Relaxed surfaces of Sc2Te3 (R-3m)

Miller indices refer to the conventional cell with roughly a = 4.1 Å, c = 30.7 Å. A slab's termination, or an adsorbate's site, needn't be the most stable one. Unless it was free, the lattice is the bulk crystal's, which may come from another functional.

A (0001) slab (4 Sc and 6 Te atoms), relaxed in r2SCAN+rVV10:
10
Lattice="4.1231 0 0 -2.0616 3.5707 0 0 0 31.9387" pbc="T T F"
Te 0 0 7.445
Sc 2.062 1.19 8.973
Te 0 2.38 10.878
Sc 0 0 12.78
Te 2.062 1.19 14.31
Te 0 2.38 17.629
Sc 0 0 19.159
Te 2.062 1.19 21.06
Sc 0 2.38 22.966
Te 0 0 24.493

A (10-14) slab (10 Sc and 15 Te atoms), relaxed in r2SCAN+rVV10:
25
Lattice="4.1231 0 0 0 11.2345 0 0 0 35.0576" pbc="T T F"
Te 0 9.379 7.354
Sc 2.062 9.28 9.123
Te 2.062 0.509 10.596
Te 0 8.044 11.112
Sc 0 10.858 12.275
Sc 2.062 7.299 13.035
Te 0 2.037 13.871
Te 2.062 9.783 14.353
Te 0 6.11 14.605
Sc 2.062 1.264 15.635
Sc 0 8.483 16.199
Te 2.062 3.651 17.15
Te 0 0 17.529
Te 2.062 7.583 17.908
Sc 0 2.751 18.858
Sc 2.062 9.97 19.423
Te 0 5.124 20.452
Te 2.062 1.451 20.705
Te 0 9.197 21.187
Sc 2.062 3.935 22.023
Sc 0 0.376 22.782
Te 0 3.191 23.946
Te 2.062 10.726 24.462
Sc 2.062 1.955 25.935
Te 0 1.855 27.704

A (10-14) slab (14 Sc and 21 Te atoms), relaxed in r2SCAN+rVV10:
35
Lattice="4.1231 0 0 0 11.2345 0 0 0 41.5261" pbc="T T F"
Te 0 9.383 7.346
Sc 2.062 9.287 9.116
Te 2.062 0.516 10.589
Te 0 8.051 11.106
Sc 0 10.866 12.27
Sc 2.062 7.304 13.029
Te 0 2.05 13.859
Te 2.062 9.791 14.347
Te 0 6.111 14.6
Sc 2.062 1.281 15.624
Sc 0 8.483 16.193
Te 2.062 3.642 17.164
Te 0 0.004 17.509
Te 2.062 7.609 17.912
Sc 0 2.732 18.88
Sc 2.062 10.028 19.399
Te 0 5.119 20.4
Te 2.062 1.513 20.763
Te 0 9.142 21.126
Sc 2.062 4.233 22.127
Sc 0 0.295 22.646
Te 2.062 6.652 23.614
Te 0 3.022 24.017
Te 2.062 10.619 24.363
Sc 0 5.777 25.334
Sc 2.062 1.746 25.902
Te 0 8.15 26.926
Te 2.062 4.47 27.179
Te 0 0.976 27.667
Sc 2.062 6.957 28.497
Sc 0 3.395 29.257
Te 0 6.21 30.42
Te 2.062 2.51 30.937
Sc 2.062 4.974 32.41
Te 0 4.878 34.18

A (10-11) slab (10 Sc and 15 Te atoms), relaxed in r2SCAN+rVV10:
25
Lattice="4.1231 0 0 -2.0616 10.2452 0 0 0 34.6122" pbc="T T F"
Te 0 2.43 7.112
Sc 2.062 1.707 8.733
Te 2.062 10.135 10.205
Te 2.062 3.555 10.926
Sc 0 8.795 11.781
Sc 0 2.169 12.232
Te 2.062 7.164 12.885
Te 2.062 0.478 13.832
Te 0 3.939 14.509
Sc 2.062 8.893 15.158
Sc 2.062 2.632 15.926
Te 0 7.493 16.486
Te 0 0.83 17.306
Te 2.062 4.411 18.126
Sc 0 9.273 18.686
Sc 0 3.012 19.454
Te 2.062 7.966 20.103
Te 2.062 1.181 20.78
Te 0 4.74 21.727
Sc 2.062 9.735 22.38
Sc 2.062 3.109 22.831
Te 0 8.349 23.686
Te 0 1.77 24.407
Sc 0 10.198 25.879
Te 2.062 9.475 27.5

A (21-31) slab (16 Sc and 24 Te atoms), relaxed in r2SCAN+rVV10:
40
Lattice="10.4505 0 0 -2.4401 10.6323 0 0 0 26.4389" pbc="T T F"
Te 1.604 5.001 7.049
Sc 1.052 2.692 8.311
Te 10.259 0.067 8.417
Te 1.152 8.959 8.524
Te 6.027 5.582 9.129
Sc 0.629 6.374 9.256
Sc 6.809 8.155 9.35
Te -0.85 3.81 10.007
Te 3.094 2.267 10.121
Sc -0.303 10.217 10.47
Sc 8.623 1.118 10.635
Te 4.864 9.247 10.945
Te -1.592 7.614 11.229
Sc 7.335 5.016 11.523
Te 2.339 6.064 11.475
Sc 1.359 3.462 12.044
Te 6.563 2.335 12.131
Te 0.087 0.75 12.669
Te 1.409 9.918 12.792
Sc 6.629 8.745 13.144
Sc 0.568 7.297 13.295
Te 5.788 6.124 13.647
Te -0.901 4.66 13.77
Te 3.075 3.075 14.308
Sc 8.278 1.947 14.395
Sc 2.302 0.394 14.916
Te 4.858 9.978 14.964
Te -1.661 8.428 15.21
Te 2.334 6.795 15.494
Sc 1.014 4.291 15.804
Sc 7.5 5.825 15.969
Te 6.544 3.143 16.318
Te 0.037 1.599 16.432
Sc 0.388 7.887 17.089
Sc 6.568 9.668 17.183
Te 1.17 10.46 17.31
Te 6.045 7.083 17.915
Te -0.622 5.343 18.022
Sc 8.585 2.718 18.128
Te 8.033 0.409 19.39

A (1 2 -3 14) slab (20 Sc and 30 Te atoms), relaxed in r2SCAN+rVV10:
50
Lattice="10.9087 0 0 0 11.9672 0 0 0 27.31" pbc="T T F"
Te 10.72 6.502 7.312
Sc 8.371 7.377 8.299
Te 6.096 9.142 8.385
Te 6.893 5.087 8.626
Te 1.694 0.332 9.016
Sc 3.823 10.684 9.343
Sc 4.718 6.745 9.396
Te 3.073 4.456 9.59
Te 2.319 8.382 9.78
Sc 0.651 5.942 9.914
Te 8.637 11.726 10.335
Sc 0.141 10.43 10.374
Te 10.11 3.636 10.756
Te 9.373 7.766 10.91
Sc 7.103 9.687 11.322
Sc 7.8 5.127 11.371
Te 4.703 11.125 11.907
Te 6.186 2.896 11.958
Te 5.499 7.009 12.082
Sc 3.815 4.404 12.353
Sc 3.116 8.861 12.645
Te 1.531 6.293 13.063
Te 0.807 10.412 13.111
Te 2.324 2.171 13.171
Sc 10.886 3.703 13.471
Sc 10.152 8.157 13.839
Te 7.806 9.689 14.139
Te 9.323 1.448 14.199
Te 8.598 5.566 14.247
Sc 7.013 2.998 14.665
Sc 6.315 7.455 14.957
Te 4.631 4.85 15.228
Te 5.427 0.735 15.403
Te 3.944 8.964 15.352
Sc 2.33 6.732 15.939
Sc 3.026 2.172 15.988
Te 0.757 4.094 16.4
Te 0.019 8.223 16.554
Sc 9.989 1.43 16.936
Te 1.493 0.134 16.975
Sc 9.478 5.918 17.396
Te 7.81 3.477 17.53
Te 7.057 7.404 17.72
Sc 5.412 5.114 17.914
Sc 6.307 1.175 17.967
Te 8.435 11.528 18.294
Te 3.237 6.772 18.684
Te 4.034 2.718 18.925
Sc 1.759 4.482 19.011
Te 10.318 5.358 19.998

A (01-12) slab (10 Sc and 15 Te atoms), relaxed in r2SCAN+rVV10:
25
Lattice="4.1231 0 0 0 10.4505 0 0 0 31.8799" pbc="T T F"
Te 0 1.963 7.09
Sc 2.062 0.609 8.259
Te 0 8.822 8.943
Sc 2.062 6.992 9.951
Te 0 5.081 10.406
Te 2.062 1.52 10.955
Sc 0 10.203 11.666
Te 2.062 8.07 12.556
Sc 0 5.893 13.151
Te 2.062 4.125 13.922
Te 0 0.625 14.409
Sc 2.062 9.357 15.282
Te 0 7.197 15.94
Sc 2.062 5.037 16.598
Te 0 3.319 17.471
Te 2.062 10.269 17.958
Sc 0 8.501 18.729
Te 2.062 6.324 19.324
Sc 0 4.191 20.214
Te 2.062 2.424 20.925
Te 0 9.313 21.474
Sc 2.062 7.402 21.929
Te 0 5.572 22.937
Sc 2.062 3.334 23.621
Te 0 1.98 24.79

A (0 2 -2 13) slab (16 Sc and 24 Te atoms), relaxed in r2SCAN+rVV10:
40
Lattice="4.1231 0 0 2.0616 25.5657 0 0 0 25.2537" pbc="T T F"
Te 2.062 13.07 7.286
Te 2.062 21.1 7.463
Te 2.062 17.057 7.6
Sc 4.123 14.981 7.764
Sc 4.123 19.368 7.946
Te 2.062 7.11 8.913
Te 4.123 24.671 8.858
Te 2.062 3.1 9.164
Sc 4.123 1.024 9.323
Sc 4.123 5.403 9.489
Sc 2.062 12.517 10.09
Te 4.123 10.612 10.151
Te 4.123 14.792 10.562
Sc 2.062 17.09 10.668
Te 4.123 18.995 10.756
Te 2.062 22.296 11.722
Sc 4.123 24.203 11.657
Te 4.123 0.884 12.136
Sc 2.062 3.191 12.228
Te 4.123 5.087 12.316
Te 2.062 8.409 12.938
Sc 4.123 10.305 13.026
Te 2.062 12.611 13.118
Te 2.062 16.765 13.532
Sc 4.123 14.859 13.597
Te 4.123 20.067 14.498
Sc 2.062 21.971 14.586
Te 4.123 24.27 14.692
Te 2.062 2.884 15.103
Sc 4.123 0.979 15.163
Sc 2.062 8.093 15.765
Sc 2.062 12.472 15.93
Te 4.123 10.396 16.089
Te 4.123 6.385 16.34
Te 4.123 14.39 16.396
Sc 4.123 19.693 17.308
Sc 4.123 24.08 17.49
Te 2.062 22.005 17.654
Te 2.062 17.962 17.791
Te 4.123 0.425 17.968

A (13-44) slab (22 Sc and 33 Te atoms), relaxed in r2SCAN+rVV10:
55
Lattice="11.2345 0 0 -5.1817 13.5781 0 0 0 26.4569" pbc="T T F"
Te 1.495 9.515 7.038
Te -0.357 5.879 8.139
Sc 3.492 10.843 8.236
Te 6.085 12.16 8.225
Te 4.602 1.514 8.738
Sc 1.733 7.441 8.921
Sc -2.702 13.451 9.035
Te 9.372 2.154 9.157
Te 4.582 8.546 9.414
Sc 0.211 3.83 9.851
Sc 7.033 10.034 10.041
Te 3.005 4.998 10.248
Te -1.612 11.199 10.163
Te 2.399 12.102 10.436
Sc 10.016 0.026 10.727
Sc 5.6 6.236 10.881
Te 8.061 7.605 11.057
Te 1.47 1.219 11.307
Sc 4.226 2.433 11.337
Te 0.906 8.429 11.446
Sc 3.291 9.863 11.915
Te 6.621 3.889 11.971
Te -0.639 4.7 12.396
Te 6.017 11.127 12.428
Sc -2.393 12.335 12.683
Sc 1.773 6.091 12.772
Te 5.083 0.291 13.081
Te 4.54 7.367 13.228
Te 9.178 0.864 13.376
Sc 7.306 8.642 13.685
Sc 0.238 2.398 13.773
Te 3.063 3.606 14.029
Te -1.516 10.033 14.061
Sc 5.789 4.87 14.542
Te 2.458 10.844 14.486
Te 8.173 6.304 15.01
Sc 4.853 12.3 15.12
Te -3.625 13.514 15.15
Te 1.019 7.128 15.4
Sc 3.479 8.497 15.576
Sc 4.245 1.129 15.73
Te 6.68 2.631 16.021
Te 6.074 9.735 16.209
Te -0.543 3.534 16.293
Sc 2.046 4.699 16.415
Sc -2.367 10.903 16.606
Te 4.497 6.187 17.043
Te -0.293 12.579 17.3
Sc 0.547 1.282 17.422
Sc 7.347 7.292 17.535
Te 4.477 13.219 17.719
Te 2.994 2.573 18.232
Sc 5.588 3.89 18.22
Te -1.798 8.854 18.318
Te 7.584 5.218 19.419

A (12-32) slab (16 Sc and 24 Te atoms), relaxed in r2SCAN+rVV10:
40
Lattice="10.9087 0 0 -4.6752 10.2155 0 0 0 25.4986" pbc="T T F"
Te 9.52 2.733 7.036
Te -1.679 9.877 7.945
Sc 0.731 1.474 8.115
Te 2.921 6.94 8.223
Te 5.545 2.875 8.495
Sc 0.583 8.219 8.641
Sc 7.946 1.704 9.082
Te 5.448 9.842 9.548
Sc -3.065 8.203 9.938
Te -0.906 6.344 9.981
Te 1.609 3.078 10.179
Sc 4 1.501 10.288
Sc 3.768 7.695 10.771
Te 1.574 9.785 10.776
Te 6.202 6.259 11.16
Te 8.625 2.954 11.513
Sc 0.057 1.387 11.872
Te -2.271 9.684 12.207
Sc -0.013 7.629 12.382
Te 2.334 6.144 12.694
Te 4.678 2.764 12.805
Sc 7.026 1.279 13.116
Te 4.609 9.439 13.292
Sc 6.956 7.52 13.626
Te -1.613 5.954 13.986
Te 0.811 2.649 14.339
Sc 3.245 1.213 14.727
Te 0.763 9.338 14.722
Sc 3.013 7.407 15.211
Te 5.403 5.83 15.319
Te 7.918 2.564 15.518
Sc 10.077 0.705 15.56
Te -3.11 9.281 15.951
Sc -0.933 7.204 16.417
Sc 6.43 0.689 16.857
Te 1.467 6.033 17.003
Te 4.092 1.968 17.275
Sc 6.282 7.434 17.384
Te 4.016 9.247 17.554
Te -2.507 6.174 18.462

A (13-47) slab (22 Sc and 33 Te atoms), relaxed in r2SCAN+rVV10:
55
Lattice="10.4505 0 0 0.8134 14.8438 0 0 0 25.6131" pbc="T T F"
Te 2.541 13.451 6.979
Te 9.558 9.346 7.877
Te 2.073 2.676 8.107
Te 6.336 4.967 8.098
Sc 1.03 11.514 8.05
Sc 7.677 7.263 8.528
Sc 0.604 0.477 8.759
Te 9.55 13.274 9.044
Te 2.058 6.698 9.117
Te 5.744 8.983 9.459
Sc 7.75 11 9.524
Sc 0.657 4.395 9.686
Te 8.884 2.306 9.886
Sc 6.847 0.231 10.333
Te 5.837 12.915 10.346
Te 2.278 10.745 10.387
Sc 0.547 8.455 10.548
Sc 6.728 4.275 10.761
Te 8.869 6.386 10.933
Te 4.965 2.056 11.249
Te 2.302 14.692 11.378
Sc 10.977 12.525 11.701
Te 8.854 10.36 12.029
Sc 6.625 8.222 12.081
Te 1.515 3.893 12.326
Te 4.992 5.98 12.324
Sc 10.184 1.733 12.54
Te 8.824 14.405 12.807
Sc 6.65 12.233 13.073
Te 1.392 7.986 13.289
Te 4.869 10.073 13.287
Sc 10.209 5.744 13.532
Te 7.98 3.606 13.584
Sc 5.857 1.441 13.912
Te 4.895 14.117 14.235
Te 1.418 11.91 14.364
Te 7.965 7.58 14.68
Sc 10.106 9.691 14.852
Sc 5.837 5.511 15.065
Te 4.106 3.221 15.226
Te 0.546 1.051 15.267
Sc 9.987 13.735 15.28
Te 7.95 11.66 15.727
Sc 5.726 9.571 15.928
Sc 9.085 2.966 16.089
Te 0.639 4.983 16.154
Te 4.326 7.268 16.496
Te 7.284 0.692 16.569
Sc 5.779 13.489 16.854
Sc 9.157 6.703 17.085
Te 10.499 8.999 17.515
Te 4.31 11.29 17.506
Sc 5.354 2.452 17.563
Te 7.277 4.62 17.736
Te 3.843 0.515 18.634
